Relaxed crystal structures

PdC (R-3m), relaxed in r2SCAN+rVV10:
{"group": "R-3m", "cell": {"a": 2.617, "c": 21.069}, "sites": [["Pd", "6c", 0, 0, 0.2228], ["C", "6c", 0, 0, 0.3275]]}

PdC (P-3), relaxed in r2SCAN+rVV10:
{"group": "P-3", "cell": {"a": 4.866, "c": 28.091}, "sites": [["Pd", "6g", 0.3334, 0.0001, 0.0394], ["Pd", "2c", 0, 0, 0.1179], ["Pd", "2d", "1/3", "2/3", 0.1179], ["Pd", "2d", "2/3", "1/3", 0.118], ["Pd", "6g", 0.6667, -0.0003, 0.1958], ["Pd", "6g", 0.3334, 0.0001, 0.2746], ["C", "2c", 0, 0, 0.3817], ["C", "6g", 0.4999, -0.0001, 0.3816], ["C", "2d", "1/3", "2/3", 0.3817], ["C", "6g", 0.8334, 0.1666, 0.3816], ["C", "2d", "1/3", "2/3", 0.5], ["C", "6g", 0.8333, 0.1667, 0.5]]}

PdC (P-1), relaxed in r2SCAN+rVV10:
{"group": "P-1", "cell": {"a": 4.888, "b": 4.888, "c": 41.317, "alpha": 88.8, "beta": 89.02, "gamma": 120}, "sites": [["Pd", "2i", 0.3242, -0.009, 0.0262], ["Pd", "2i", -0.0077, 0.3252, 0.0271], ["Pd", "2i", 0.6584, 0.6567, 0.027], ["Pd", "2i", -0.0263, -0.0274, 0.0811], ["Pd", "2i", 0.3091, 0.6383, 0.0811], ["Pd", "2i", 0.6435, 0.3078, 0.0811], ["Pd", "2i", 0.625, -0.0469, 0.1381], ["Pd", "2i", -0.0439, 0.6195, 0.1382], ["Pd", "2i", 0.2914, 0.2885, 0.1381], ["Pd", "2i", 0.2737, -0.0647, 0.1934], ["Pd", "2i", -0.0593, 0.269, 0.1918], ["Pd", "2i", 0.6071, 0.6022, 0.1926], ["Pd", "2i", -0.0772, -0.0828, 0.2472], ["Pd", "2i", 0.2567, 0.5835, 0.2472], ["Pd", "2i", 0.5905, 0.2513, 0.2472], ["Pd", "2i", 0.569, -0.1047, 0.3042], ["Pd", "2i", -0.0946, 0.568, 0.3042], ["Pd", "2i", 0.2418, 0.2317, 0.3042], ["C", "2i", 0.2994, -0.037, 0.1098], ["C", "2i", -0.0856, 0.2411, 0.2758], ["C", "2i", 0.039, 0.0412, 0.379], ["C", "2i", 0.5393, 0.0413, 0.379], ["C", "2i", 0.0391, 0.5411, 0.379], ["C", "2i", 0.5391, 0.5412, 0.379], ["C", "2i", 0.3725, 0.7079, 0.3789], ["C", "2i", 0.8724, 0.7079, 0.3789], ["C", "2i", 0.3725, 0.2079, 0.3789], ["C", "2i", 0.8724, 0.2078, 0.3791], ["C", "2i", 0.0131, 0.0138, 0.4596], ["C", "2i", 0.5131, 0.0138, 0.4596], ["C", "2i", 0.0131, 0.5138, 0.4596], ["C", "2i", 0.5131, 0.5138, 0.4596], ["C", "2i", 0.6797, 0.3472, 0.4596], ["C", "2i", 0.1797, 0.3472, 0.4596], ["C", "2i", 0.6797, 0.8472, 0.4596], ["C", "2i", 0.1797, 0.8472, 0.4596]]}

PdC (P3), relaxed in r2SCAN+rVV10:
{"group": "P3", "cell": {"a": 4.873, "c": 38.341}, "sites": [["Pd", "3d", 0.3365, 0, 0], ["Pd", "3d", 0.6664, 0, 0.0616], ["Pd", "1a", 0, 0, 0.1212], ["Pd", "1b", "1/3", "2/3", 0.1202], ["Pd", "1c", "2/3", "1/3", 0.1202], ["Pd", "3d", 0.3344, 0, 0.1781], ["Pd", "3d", 0.6665, 0, 0.2355], ["Pd", "1a", 0, 0, 0.2929], ["Pd", "1b", "1/3", "2/3", 0.293], ["Pd", "1c", "2/3", "1/3", 0.293], ["Pd", "3d", 0.3333, 0, 0.3505], ["Pd", "3d", 0.6667, 0.0001, 0.4081], ["Pd", "1a", 0, 0, 0.4655], ["Pd", "1b", "1/3", "2/3", 0.4656], ["Pd", "1c", "2/3", "1/3", 0.4656], ["Pd", "3d", 0.3329, -0.0004, 0.5225], ["Pd", "3d", 0.6667, 0.0001, 0.5802], ["C", "1a", 0, 0, 0.0305], ["C", "1a", 0, 0, 0.6585], ["C", "3d", 0.5, -0.0001, 0.6584], ["C", "1b", "1/3", "2/3", 0.6585], ["C", "3d", 0.8334, 0.1666, 0.6584], ["C", "1a", 0, 0, 0.7452], ["C", "3d", 0.5, 0, 0.7452], ["C", "1c", "2/3", "1/3", 0.7452], ["C", "3d", 0.1667, 0.8333, 0.7452], ["C", "1a", 0, 0, 0.8321], ["C", "3d", 0.5, 0, 0.8321], ["C", "1b", "1/3", "2/3", 0.8321], ["C", "3d", 0.8333, 0.1667, 0.8321], ["C", "1a", 0, 0, 0.9188], ["C", "3d", 0.5, 0, 0.919], ["C", "1c", "2/3", "1/3", 0.9189], ["C", "3d", 0.1666, 0.8334, 0.9189]]}

PdC (P3), relaxed in r2SCAN+rVV10:
{"group": "P3", "cell": {"a": 4.871, "c": 46.971}, "sites": [["Pd", "3d", 0.6666, 0.0005, 0], ["Pd", "1a", 0, 0, 0.0471], ["Pd", "1b", "1/3", "2/3", 0.0471], ["Pd", "1c", "2/3", "1/3", 0.0472], ["Pd", "3d", 0.3331, -0.0003, 0.0936], ["Pd", "3d", 0.6666, 0.0001, 0.1406], ["Pd", "1a", 0, 0, 0.1876], ["Pd", "1b", "1/3", "2/3", 0.1876], ["Pd", "1c", "2/3", "1/3", 0.1876], ["Pd", "3d", 0.3333, 0, 0.2346], ["Pd", "3d", 0.6667, 0, 0.2815], ["Pd", "1a", 0, 0, 0.3285], ["Pd", "1b", "1/3", "2/3", 0.3285], ["Pd", "1c", "2/3", "1/3", 0.3285], ["Pd", "3d", 0.3333, 0, 0.3755], ["Pd", "3d", 0.6673, 0.0006, 0.4224], ["Pd", "1a", 0, 0, 0.4695], ["Pd", "1b", "1/3", "2/3", 0.4691], ["Pd", "1c", "2/3", "1/3", 0.4695], ["Pd", "3d", 0.3334, -0.001, 0.5163], ["Pd", "3d", 0.6774, 0.0103, 0.5634], ["Pd", "1b", "1/3", "2/3", 0.6059], ["C", "1a", 0, 0, 0.653], ["C", "3d", 0.5008, 0.0017, 0.6522], ["C", "1b", "1/3", "2/3", 0.652], ["C", "3d", 0.8338, 0.1664, 0.6526], ["C", "1a", 0, 0, 0.7232], ["C", "3d", 0.5, 0, 0.7232], ["C", "1c", "2/3", "1/3", 0.7232], ["C", "3d", 0.1667, 0.8333, 0.7232], ["C", "1a", 0, 0, 0.7942], ["C", "3d", 0.5, 0, 0.7942], ["C", "1b", "1/3", "2/3", 0.7942], ["C", "3d", 0.8333, 0.1667, 0.7942], ["C", "1a", 0, 0, 0.8653], ["C", "3d", 0.5, 0, 0.8653], ["C", "1c", "2/3", "1/3", 0.8653], ["C", "3d", 0.1667, 0.8333, 0.8653], ["C", "1a", 0, 0, 0.9362], ["C", "3d", 0.5, -0.0001, 0.9363], ["C", "1b", "1/3", "2/3", 0.9362], ["C", "3d", 0.8334, 0.1666, 0.9363]]}

PdC (P-3), relaxed in r2SCAN+rVV10:
{"group": "P-3", "cell": {"a": 4.877, "c": 46.415}, "sites": [["Pd", "6g", 0.3333, 0, 0.0237], ["Pd", "2c", 0, 0, 0.0712], ["Pd", "2d", "1/3", "2/3", 0.0712], ["Pd", "2d", "2/3", "1/3", 0.0712], ["Pd", "6g", 0.6667, 0, 0.1187], ["Pd", "6g", 0.3338, 0, 0.1661], ["Pd", "2c", 0, 0, 0.2132], ["Pd", "2d", "1/3", "2/3", 0.2135], ["Pd", "2d", "2/3", "1/3", 0.2135], ["Pd", "6g", 0.6731, 0.0001, 0.2612], ["Pd", "2d", "1/3", "2/3", 0.3071], ["Pd", "2d", "2/3", "1/3", 0.3071], ["C", "2d", "1/3", "2/3", 0.3563], ["C", "6g", 0.8339, 0.166, 0.3568], ["C", "2d", "2/3", "1/3", 0.3563], ["C", "6g", 0.1661, 0.8339, 0.3568], ["C", "2c", 0, 0, 0.4281], ["C", "6g", 0.5, 0, 0.428], ["C", "2d", "1/3", "2/3", 0.428], ["C", "6g", 0.8333, 0.1667, 0.428], ["C", "2d", "1/3", "2/3", 0.5], ["C", "6g", 0.8333, 0.1667, 0.5]]}

PdC (F-43m), relaxed in r2SCAN+rVV10:
{"group": "F-43m", "cell": {"a": 4.669}, "sites": [["Pd", "4a", 0, 0, 0], ["C", "4c", 0.25, 0.25, 0.25]]}

PdC (Cmmm), relaxed in r2SCAN+rVV10:
{"group": "Cmmm", "cell": {"a": 8.585, "b": 5.381, "c": 2.666}, "sites": [["Pd", "4e", 0.25, 0.25, 0], ["C", "4g", 0.0754, 0, 0]]}

PdC (Cmcm), relaxed in r2SCAN+rVV10:
{"group": "Cmcm", "cell": {"a": 2.794, "b": 13.395, "c": 2.549}, "sites": [["Pd", "4c", 0, 0.3285, 0.25], ["C", "4c", 0, 0.4787, 0.25]]}

PdC (P1), relaxed in r2SCAN+rVV10:
{"group": "P1", "cell": {"a": 4.871, "b": 4.871, "c": 46.918, "alpha": 90.35, "beta": 90.49, "gamma": 119.99}, "sites": [["Pd", "1a", 0.6667, 0, 0], ["Pd", "1a", 0.0003, 0.6668, -0.0006], ["Pd", "1a", 0.3335, 0.3335, -0.0006], ["Pd", "1a", 0.0076, 0.006, 0.0467], ["Pd", "1a", 0.3391, 0.6717, 0.0468], ["Pd", "1a", 0.6734, 0.3403, 0.0467], ["Pd", "1a", 0.3467, 0.012, 0.0933], ["Pd", "1a", 0.0132, 0.3452, 0.0933], ["Pd", "1a", 0.68, 0.6788, 0.0933], ["Pd", "1a", 0.6869, 0.0181, 0.1403], ["Pd", "1a", 0.0203, 0.6848, 0.1403], ["Pd", "1a", 0.3536, 0.3515, 0.1403], ["Pd", "1a", 0.0272, 0.0243, 0.1874], ["Pd", "1a", 0.3606, 0.691, 0.1874], ["Pd", "1a", 0.6939, 0.3576, 0.1874], ["Pd", "1a", 0.3676, 0.0306, 0.2344], ["Pd", "1a", 0.0342, 0.3638, 0.2344], ["Pd", "1a", 0.701, 0.6972, 0.2344], ["Pd", "1a", 0.7079, 0.0368, 0.2815], ["Pd", "1a", 0.0412, 0.7034, 0.2815], ["Pd", "1a", 0.3746, 0.37, 0.2815], ["Pd", "1a", 0.0483, 0.0429, 0.3285], ["Pd", "1a", 0.3816, 0.7096, 0.3285], ["Pd", "1a", 0.7149, 0.3763, 0.3285], ["Pd", "1a", 0.3886, 0.0491, 0.3755], ["Pd", "1a", 0.0553, 0.3825, 0.3755], ["Pd", "1a", 0.7219, 0.7158, 0.3755], ["Pd", "1a", 0.7297, 0.056, 0.4225], ["Pd", "1a", 0.0618, 0.7221, 0.4225], ["Pd", "1a", 0.3957, 0.3882, 0.4225], ["Pd", "1a", 0.0697, 0.0618, 0.4696], ["Pd", "1a", 0.4031, 0.7286, 0.4693], ["Pd", "1a", 0.7363, 0.3953, 0.4696], ["Pd", "1a", 0.4099, 0.0672, 0.5165], ["Pd", "1a", 0.0783, 0.403, 0.5164], ["Pd", "1a", 0.7425, 0.7346, 0.5165], ["Pd", "1a", 0.7612, 0.0852, 0.5634], ["Pd", "1a", 1.0734, 0.7411, 0.5637], ["Pd", "1a", 0.4173, 0.3975, 0.5637], ["Pd", "1a", 0.4272, 0.7505, 0.6062], ["C", "1a", 0.9737, 0.1338, 0.6529], ["C", "1a", 0.474, 0.1347, 0.6523], ["C", "1a", 0.9714, 0.6322, 0.6524], ["C", "1a", 0.4733, 0.6324, 0.6517], ["C", "1a", 0.3055, 0.8002, 0.6517], ["C", "1a", 0.8079, 0.8009, 0.6523], ["C", "1a", 0.3054, 0.2983, 0.6524], ["C", "1a", 0.8069, 0.3006, 0.6529], ["C", "1a", 0.9872, 0.1449, 0.7231], ["C", "1a", 0.4872, 0.1449, 0.7231], ["C", "1a", 0.9872, 0.6449, 0.7231], ["C", "1a", 0.4872, 0.6449, 0.7231], ["C", "1a", 0.6539, 0.4782, 0.7231], ["C", "1a", 0.1538, 0.4782, 0.7231], ["C", "1a", 0.6539, 0.9782, 0.7231], ["C", "1a", 0.1538, 0.9782, 0.7231], ["C", "1a", 0.9983, 0.1552, 0.7941], ["C", "1a", 0.4983, 0.1552, 0.7941], ["C", "1a", 0.9983, 0.6552, 0.7941], ["C", "1a", 0.4983, 0.6552, 0.7941], ["C", "1a", 0.3316, 0.8218, 0.7941], ["C", "1a", 0.8316, 0.8218, 0.7941], ["C", "1a", 0.3316, 0.3218, 0.7941], ["C", "1a", 0.8316, 0.3218, 0.7941], ["C", "1a", 1.0075, 0.1646, 0.8652], ["C", "1a", 0.5075, 0.1646, 0.8652], ["C", "1a", 1.0075, 0.6646, 0.8652], ["C", "1a", 0.5075, 0.6646, 0.8652], ["C", "1a", 0.6741, 0.4979, 0.8652], ["C", "1a", 0.1741, 0.4979, 0.8652], ["C", "1a", 0.6741, 0.9979, 0.8652], ["C", "1a", 0.1741, 0.9979, 0.8652], ["C", "1a", 1.0134, 0.1726, 0.936], ["C", "1a", 0.5137, 0.1726, 0.936], ["C", "1a", 1.0136, 0.6727, 0.9363], ["C", "1a", 0.5137, 0.6728, 0.936], ["C", "1a", 0.3471, 0.8394, 0.936], ["C", "1a", 0.8468, 0.8394, 0.936], ["C", "1a", 0.347, 0.3394, 0.9363], ["C", "1a", 0.8468, 0.3392, 0.936]]}

PdC (P-3), relaxed in r2SCAN+rVV10:
{"group": "P-3", "cell": {"a": 4.293, "c": 52.998}, "sites": [["Pd", "2d", "1/3", "2/3", 0.0086], ["Pd", "2c", 0, 0, 0.0257], ["Pd", "2d", "2/3", "1/3", 0.0429], ["Pd", "2d", "1/3", "2/3", 0.06], ["Pd", "2c", 0, 0, 0.0772], ["Pd", "2d", "2/3", "1/3", 0.0943], ["Pd", "2d", "1/3", "2/3", 0.1116], ["Pd", "2c", 0, 0, 0.1286], ["Pd", "2d", "2/3", "1/3", 0.1457], ["Pd", "2d", "1/3", "2/3", 0.163], ["Pd", "2c", 0, 0, 0.18], ["Pd", "2d", "2/3", "1/3", 0.1971], ["Pd", "2d", "1/3", "2/3", 0.2145], ["Pd", "2c", 0, 0, 0.2311], ["Pd", "2d", "2/3", "1/3", 0.2488], ["Pd", "2d", "1/3", "2/3", 0.2667], ["Pd", "2c", 0, 0, 0.2817], ["Pd", "2d", "2/3", "1/3", 0.2992], ["C", "2c", 0, 0, 0.343], ["C", "2d", "1/3", "2/3", 0.3431], ["C", "2d", "2/3", "1/3", 0.3419], ["C", "6g", 0.3316, -0.0019, 0.3427], ["C", "2c", 0, 0, 0.4055], ["C", "2d", "1/3", "2/3", 0.4055], ["C", "2d", "2/3", "1/3", 0.4054], ["C", "6g", 0.6667, 0, 0.4055], ["C", "2c", 0, 0, 0.4685], ["C", "2d", "1/3", "2/3", 0.4685], ["C", "2d", "2/3", "1/3", 0.4685], ["C", "6g", 0.3333, 0, 0.4685]]}

PdC (P21/m), relaxed in r2SCAN+rVV10:
{"group": "P2_1/m", "cell": {"a": 3.633, "b": 4.202, "c": 50.063, "beta": 88.31}, "sites": [["Pd", "2e", -0.0079, 0.25, 0.0196], ["Pd", "2e", -0.0397, 0.25, 0.0979], ["Pd", "2e", -0.0716, 0.25, 0.1763], ["Pd", "2e", -0.1032, 0.25, 0.2533], ["Pd", "2e", 0.6035, 0.25, 0.7441], ["Pd", "2e", 0.5715, 0.25, 0.8239], ["Pd", "2e", 0.5397, 0.25, 0.9021], ["Pd", "2e", 0.5079, 0.25, 0.9804], ["Pd", "2e", 0.4762, 0.25, 0.0587], ["Pd", "2e", 0.4444, 0.25, 0.1372], ["Pd", "2e", 0.4127, 0.25, 0.2148], ["Pd", "2e", 0.38, 0.25, 0.2923], ["Pd", "2e", 1.1167, 0.25, 0.7026], ["Pd", "2e", 1.0876, 0.25, 0.7842], ["Pd", "2e", 1.0556, 0.25, 0.8631], ["Pd", "2e", 1.0238, 0.25, 0.9412], ["C", "4f", 0.0536, 0.5829, 0.5115], ["C", "4f", 0.1597, 0.083, 0.5347], ["C", "4f", 0.2629, 0.5828, 0.5579], ["C", "4f", 0.3609, 0.083, 0.5812], ["C", "4f", 0.4506, 0.5832, 0.6047], ["C", "4f", 0.5273, 0.0824, 0.6285], ["C", "4f", 0.5862, 0.5836, 0.6525], ["C", "4f", 0.6174, 0.0845, 0.6774]]}

PdC (P21/m), no spin, relaxed in r2SCAN+rVV10:
{"group": "P2_1/m", "cell": {"a": 4.216, "b": 2.542, "c": 87.209, "beta": 91.04}, "sites": [["Pd", "2e", 0.2529, 0.25, 0.0078], ["Pd", "2e", 0.7588, 0.75, 0.0232], ["Pd", "2e", 0.2646, 0.25, 0.0387], ["Pd", "2e", 0.7704, 0.75, 0.0542], ["Pd", "2e", 0.2763, 0.25, 0.0697], ["Pd", "2e", 0.7821, 0.75, 0.0852], ["Pd", "2e", 0.2879, 0.25, 0.1007], ["Pd", "2e", 0.7938, 0.75, 0.1162], ["Pd", "2e", 0.2996, 0.25, 0.1317], ["Pd", "2e", 0.8055, 0.75, 0.1472], ["Pd", "2e", 0.3113, 0.25, 0.1626], ["Pd", "2e", 0.8171, 0.75, 0.1782], ["Pd", "2e", 0.323, 0.25, 0.1937], ["Pd", "2e", 0.8288, 0.75, 0.2091], ["Pd", "2e", 0.3347, 0.25, 0.2247], ["Pd", "2e", 0.8405, 0.75, 0.2401], ["Pd", "2e", 0.3463, 0.25, 0.2556], ["Pd", "2e", 0.8522, 0.75, 0.2712], ["Pd", "2e", 0.3579, 0.25, 0.2865], ["Pd", "2e", 0.8635, 0.75, 0.3017], ["C", "2e", 0.2029, 0.25, 0.328], ["C", "2e", 0.5342, 0.25, 0.328], ["C", "2e", 0.6989, 0.75, 0.3274], ["C", "2e", 0.0375, 0.75, 0.3274], ["C", "2e", 0.858, 0.25, 0.3657], ["C", "2e", 0.1931, 0.25, 0.3657], ["C", "2e", 0.358, 0.75, 0.3657], ["C", "2e", 0.693, 0.75, 0.3657], ["C", "2e", 0.2159, 0.25, 0.404], ["C", "2e", 0.551, 0.25, 0.404], ["C", "2e", 0.7159, 0.75, 0.404], ["C", "2e", 0.051, 0.75, 0.404], ["C", "2e", 0.8884, 0.25, 0.4424], ["C", "2e", 0.2235, 0.25, 0.4424], ["C", "2e", 0.3884, 0.75, 0.4424], ["C", "2e", 0.7235, 0.75, 0.4424], ["C", "2e", 0.2456, 0.25, 0.4808], ["C", "2e", 0.5807, 0.25, 0.4808], ["C", "2e", 0.7456, 0.75, 0.4808], ["C", "2e", 0.0807, 0.75, 0.4808]]}
